Relaxed structures: amorphous Fe59Co18Nb16P7

A learned potential made each cell by melting and quenching, and DFT then relaxed it at 0 K.

A cell of the glass, with its volume free (Co17Fe58Nb16P7), relaxed in r2SCAN:
98
Lattice="10.7606 0 0 0 10.7606 0 0 0 10.7606" pbc="T T T"
Fe 4.936 2.896 0.14
Co 4.985 0.15 0.166
Nb 5.026 8.136 0.268
Nb 7.243 1.512 0.405
Co 0.569 6.632 0.402
Fe 6.861 4.288 0.495
Fe 8.666 8.187 0.456
Nb 2.633 3.959 0.935
P 3.068 6.372 0.861
Fe 0.011 4.221 1.078
Co 9.024 5.8 1.097
Nb 9.527 0.082 1.383
Fe 0.839 1.965 1.388
Fe 2.261 8.228 1.538
Fe 5.008 5.272 1.627
Co 8.737 3.11 1.779
Fe 6.74 6.939 1.761
Fe 1.365 10.45 1.842
Fe 3.465 1.73 1.937
P 5.614 0.89 2.207
Fe 10.532 8.569 2.214
Fe 6.602 9.463 2.301
Fe 3.899 10.048 2.351
Fe 6.077 3.096 2.546
P 7.613 4.963 2.703
Fe 0.695 6.367 2.737
Fe 4.584 7.752 2.781
Fe 8.603 7.263 2.996
Co 7.624 1.01 3.097
Fe 3.035 5.901 3.169
Fe 10.17 1.869 3.378
Co 4.007 3.654 3.381
Fe 9.84 4.793 3.423
Nb 1.384 3.742 3.624
Fe 2.144 0.948 3.728
Fe 8.649 9.724 3.684
Fe 5.748 5.658 3.904
Nb 2.112 8.603 4.005
Fe 6.607 8.047 4.394
Fe 0.14 10.308 4.434
Nb 4.883 1.397 4.537
Nb 7.864 3.079 4.458
Fe 10.174 7.846 4.545
Co 4.617 9.474 4.709
Fe 4.128 7.031 5.03
Fe 9.164 1.046 5.341
Nb 8.407 5.865 5.294
Fe 6.821 10.621 5.26
P 2.798 2.571 5.358
Co 3.529 4.824 5.398
Co 10.14 3.698 5.536
Fe 5.721 3.829 5.475
Nb 1.191 6.083 5.474
Co 0.755 1.76 5.641
Fe 2.423 10.508 5.813
Fe 0.759 8.716 6.319
Nb 8.576 9.084 6.34
Fe 5.894 6.157 6.356
Co 6.504 1.884 6.716
Fe 4.639 0.147 6.823
Fe 5.977 8.659 6.8
Co 4.245 2.766 6.95
P 9.968 7.095 6.869
Nb 3.331 8.225 6.925
Co 8.013 3.929 6.989
Fe 1.669 3.898 7.068
Fe 10.742 10.749 7.14
P 8.328 0.643 7.327
Fe 10.27 4.971 7.581
Co 3.409 5.65 7.681
Nb 10.099 2.367 7.794
Fe 7.853 6.351 7.842
Nb 2.318 1.318 7.881
Fe 1.162 7.046 8.103
Nb 5.925 4.271 8.362
Fe 5.267 7.101 8.513
Fe 10.035 8.824 8.526
Fe 1.779 9.566 8.467
Fe 6.561 10.641 8.475
Co 4.979 1.614 8.888
Fe 7.552 2.295 8.85
Fe 4.411 9.705 8.874
Fe 3.331 3.549 9.032
Co 7.389 8.403 8.972
Fe 8.964 10.737 9.429
Fe 9.696 6.692 9.487
Fe 1.591 5.251 9.551
Fe 2.872 7.558 9.615
Fe 0.961 2.98 9.694
Nb 8.875 4.293 9.682
Fe 0.551 0.499 9.867
Fe 4.454 5.445 10.067
Fe 7.042 6.367 10.146
Fe 2.856 1.476 10.393
Co 9.706 2.127 10.516
Fe 0.435 8.907 10.585
P 7.097 9.815 10.693
Fe 2.794 9.921 10.724

A cell of the glass, with its volume free (Co19Fe60Nb16P7), relaxed in r2SCAN:
102
Lattice="10.902 0 0 0 10.902 0 0 0 10.902" pbc="T T T"
Fe 8.795 7.364 0.007
Fe 2.029 8.762 0.046
Fe 7.201 3.934 0.198
Fe 4.642 1.23 0.354
Nb 3.403 6.348 0.505
Fe 10.624 2.294 0.624
Fe 6.301 8.286 0.644
Fe 9.438 4.682 0.873
Fe 10.708 8.959 0.977
P 2.741 0.466 1.078
Fe 4.209 9.399 1.126
Fe 6.449 10.752 1.107
Fe 1.214 4.482 1.351
Fe 8.389 1.756 1.576
Fe 5.391 4.821 1.617
Fe 6.12 2.425 1.888
Nb 8.443 9.515 1.887
Fe 7.449 6.383 2.002
Fe 1.366 7.226 2.039
Co 10.353 0.399 2.233
Co 1.398 1.917 2.163
Nb 3.658 3.102 2.208
Fe 9.933 6.801 2.209
Fe 5.174 6.902 2.45
Co 7.714 4.151 2.478
Fe 4.558 0.36 2.78
Nb 1.717 10.109 2.882
Nb 10.163 3.2 3.029
P 3.367 8.107 2.952
Fe 3.097 5.541 3.247
Fe 6.957 0.527 3.29
Nb 6.038 9.011 3.402
P 0.484 5.575 3.513
Fe 10.397 9.055 3.514
P 8.322 7.805 3.677
Co 1.621 3.698 3.909
Fe 2.891 1.463 4.125
P 5.246 2.132 4.13
Fe 5.853 4.678 4.057
Fe 8.785 5.303 4.228
Fe 7.596 2.739 4.35
Co 0.581 1.297 4.35
Nb 9.15 0.625 4.564
Nb 1.565 7.634 4.656
Fe 3.655 9.841 4.699
Fe 4.272 6.873 4.9
Fe 3.775 3.828 5.115
Fe 9.902 7.366 5.251
Co 9.935 3.25 5.544
Nb 6.956 6.943 5.522
Co 8.369 9.315 5.511
Nb 6.364 0.249 5.723
Fe 0.411 5.14 5.786
P 5.292 8.837 5.845
Fe 10.754 9.727 5.848
Co 1.972 0.003 5.89
Co 1.836 2.7 5.956
Co 7.564 4.338 6.166
Fe 3.935 1.381 6.277
Fe 5.778 2.814 6.319
Co 5.219 5.098 6.544
Co 2.866 8.489 6.632
Fe 10.892 1.371 6.738
Fe 8.172 2.035 6.781
Fe 9.26 5.7 6.818
Nb 2.654 5.717 6.87
Fe 0.558 7.603 7.036
Fe 4.77 7.386 7.49
Fe 6.595 9.174 7.65
Fe 4.173 10.19 7.624
Nb 9.05 10.707 7.802
Co 3.651 3.485 7.854
Fe 1.197 3.569 7.929
Fe 9.658 3.595 7.885
Fe 6.926 6.056 7.896
Nb 8.96 7.974 7.853
Fe 2.212 1.304 8.056
Co 6.736 0.782 8.215
Nb 1.187 9.894 8.166
Fe 0.181 5.857 8.451
Nb 6.556 3.627 8.583
Fe 4.576 1.569 8.786
Fe 2.305 7.376 8.902
Fe 4.508 5.573 8.958
Co 10.828 1.634 9.067
P 6.827 7.72 9.362
Fe 8.719 5.323 9.493
Fe 2.313 4.949 9.639
Co 10.707 8.4 9.599
Fe 4.401 8.18 9.78
Fe 5.589 10.26 9.804
Fe 3.163 10.611 9.815
Fe 8.827 2.618 9.906
Fe 0.033 4.084 10.019
Fe 7.889 9.623 9.991
Co 6.733 1.602 10.403
Nb 2.264 2.467 10.371
Fe 4.691 3.602 10.485
Co 6.148 6.022 10.641
Co 9.274 0.34 10.73
Fe 0.717 0.098 10.814
Fe 0.463 6.503 10.838

A cell of the glass, with its volume free (Co17Fe58Nb16P7), relaxed in r2SCAN:
98
Lattice="10.7402 0 0 0 10.7402 0 0 0 10.7402" pbc="T T T"
Fe 7.051 7.268 0.183
Nb 0.226 1.442 0.254
Fe 4.096 10.54 0.435
Fe 8.218 5.073 0.625
Fe 4.672 7.276 0.554
Fe 0.018 9.324 0.69
Fe 2.623 8.474 0.765
Fe 3.891 4.193 0.878
Fe 1.584 6.136 0.91
Co 8.224 9.068 1.267
Nb 6.775 0.695 1.361
Fe 8.852 2.486 1.378
Fe 10.586 4.269 1.454
Co 2.608 1.885 1.62
Fe 9.972 6.845 1.58
Fe 6.474 3.389 1.843
Fe 5.833 8.858 1.836
P 4.695 1.887 2.016
Fe 9.449 0.26 2.222
Nb 5.898 5.897 2.322
Nb 1.64 10.484 2.292
Fe 1.936 3.886 2.533
Fe 3.23 6.021 2.599
Fe 1.352 7.978 2.748
Fe 0.244 2.092 2.8
Fe 4.254 10.538 2.844
Fe 7.913 7.351 2.85
Nb 8.646 4.614 3.091
Co 3.859 8.22 3.138
Fe 9.834 8.806 3.175
Fe 4.303 3.741 3.331
Fe 0.629 5.844 3.429
Co 7.245 9.991 3.418
Fe 8.152 1.93 3.754
Fe 5.672 1.584 4.114
P 6.378 3.953 4.242
Fe 5.976 8.187 4.236
Nb 2.761 1.757 4.579
Co 2.357 9.563 4.59
P 9.03 10.519 4.565
Fe 0.459 0.397 4.686
Fe 2.647 4.693 4.746
Co 4.79 5.939 4.695
Co 2.437 7.024 4.746
Nb 0.196 3.497 4.812
Fe 7.169 6.101 4.78
Co 4.825 10.226 5.007
Fe 9.658 6.142 5.114
Fe 0.34 8.185 5.135
Fe 8.365 8.275 5.375
Fe 8.277 4.097 5.593
Fe 4.066 8.173 5.866
Fe 7.074 10.484 5.856
Fe 4.489 3.455 5.959
Fe 6.703 2.443 6.061
P 1.062 5.867 6.093
Nb 9.137 1.788 6.231
P 5.004 1.056 6.643
Fe 6.159 7.406 6.586
Fe 9.477 10.073 6.744
Fe 0.909 1.387 6.833
Fe 1.987 3.738 6.797
P 8.182 6.223 6.87
Fe 3.106 10.336 6.863
P 0.886 9.747 6.959
Co 6.191 5.016 7.088
Co 2.049 7.894 7.117
Nb 3.794 5.881 7.16
Fe 5.474 9.5 7.45
Nb 10.132 4.419 7.453
Co 3.145 1.853 7.629
Nb 10.291 7.395 7.632
Fe 7.794 3.512 8.024
Co 5.494 2.779 8.254
Nb 7.79 8.614 8.253
Nb 7.124 0.787 8.359
Fe 1.606 5.669 8.545
Fe 9.656 1.518 8.692
Fe 1.067 2.791 8.785
Co 4.542 0.39 8.932
Fe 3.474 3.835 8.9
Co 5.655 7.07 8.9
Nb 3.69 8.462 8.966
Fe 10.173 9.876 8.976
Fe 8.171 5.812 9.081
Nb 1.842 10.476 9.413
Fe 1.075 7.845 9.735
Fe 9.608 3.559 9.93
Nb 5.858 4.799 9.964
Fe 10.497 5.725 10.035
Co 3.362 5.956 10.01
Co 2.815 1.909 10.105
Fe 6.107 9.471 10.111
Fe 7.457 2.606 10.196
Fe 9.288 7.83 10.225
Fe 8.586 10.732 10.447
Fe 5.095 2.198 10.479
Co 1.614 3.996 10.67

A cell of the glass, with its volume free (Co19Fe60Nb16P7), relaxed in r2SCAN:
102
Lattice="10.8998 0 0 0 10.8998 0 0 0 10.8998" pbc="T T T"
P 1.454 8.256 0.026
Fe 5.551 2.09 0.25
Fe 8.264 1.591 0.352
Nb 7.416 4.237 0.499
Fe 10.191 5.202 0.559
Fe 10.074 7.878 0.565
Co 1.448 1.522 0.742
Fe 3.709 0.178 1.118
Co 1.495 6.235 1.168
Fe 7.616 8.243 1.177
Fe 3.283 2.925 1.318
Co 5.264 8.626 1.354
Nb 6.488 10.815 1.377
Fe 1.006 10.253 1.503
Fe 3.899 6.411 1.68
Fe 0.84 3.569 1.774
Co 2.892 8.713 1.753
Fe 9.204 10.002 1.755
Fe 5.23 4.09 2.088
Fe 8.61 6.123 2.178
Fe 6.25 6.477 2.166
Nb 10.169 1.443 2.339
Fe 9.251 3.76 2.335
Fe 7.141 2.278 2.538
Fe 0.538 8.118 2.478
P 2.428 4.829 2.743
Fe 4.758 1.67 2.838
Fe 0.014 5.77 2.948
Fe 2.122 1.189 3.2
Fe 6.806 9.131 3.236
Fe 4.369 10.241 3.325
Fe 7.178 4.655 3.543
Co 2.334 6.906 3.602
Co 4.515 7.875 3.588
Fe 0.053 10.141 3.64
Nb 9.167 8.022 3.685
Co 3.282 3.235 4.025
Co 2.133 9.142 4.047
Fe 8.606 10.865 3.987
Fe 4.562 5.481 4.076
Nb 0.326 3.527 4.245
Co 8.482 2.447 4.501
Fe 6.821 6.924 4.516
Co 9.198 5.228 4.564
Fe 6.347 0.475 4.679
Fe 10.667 1.203 4.911
Nb 5.813 3.146 4.876
Fe 0.294 6.968 5.061
Fe 2.184 5.22 5.192
P 5.669 8.907 5.181
Fe 3.971 1.332 5.334
Fe 1.816 0.166 5.422
Fe 7.791 9.218 5.615
Fe 3.813 9.822 5.651
Co 4.008 7.017 5.971
Nb 10.483 9.454 5.975
Fe 1.81 2.668 6.173
Fe 5.951 5.633 6.241
Fe 2.018 8.314 6.307
Fe 7.97 4.302 6.424
Fe 8.707 0.463 6.516
Fe 9.751 2.792 6.471
Fe 3.928 4.145 6.509
Co 10.826 5.022 6.454
Nb 8.662 6.87 6.55
Co 7.06 1.925 6.769
Co 6.3 7.865 7.047
Co 5.838 10.561 7.085
P 0.218 0.759 7.195
P 5.981 3.773 7.494
Fe 0.062 7.262 7.527
Nb 2.81 0.133 7.81
Nb 2.078 5.435 7.799
Co 4.232 8.905 7.873
Fe 8.402 9.318 7.869
Fe 0.425 3.252 8.137
Fe 5.033 1.747 8.17
P 2.822 2.882 8.254
Fe 4.599 6.593 8.403
Fe 6.962 5.699 8.631
Fe 9.387 1.692 8.701
Fe 2.296 8.015 8.652
Nb 9.505 4.838 8.828
Nb 0.087 9.492 8.938
Fe 7.4 3.059 9.138
P 9.192 7.543 9.101
Nb 7.163 0.492 9.188
Co 1.022 1.322 9.263
Nb 6.456 8.488 9.497
Nb 4.679 4.117 9.665
Fe 4.827 10.594 9.712
Fe 0.444 6.562 9.767
Fe 3.334 1.643 10.096
Nb 1.579 4.018 10.294
Fe 3.017 6.197 10.253
Fe 8.647 9.682 10.326
Co 2.197 10.291 10.325
Fe 3.921 8.433 10.393
Fe 10.157 2.881 10.716
Co 8.041 6.5 10.682
Fe 10.377 0.371 10.752
Fe 5.555 6.353 10.759
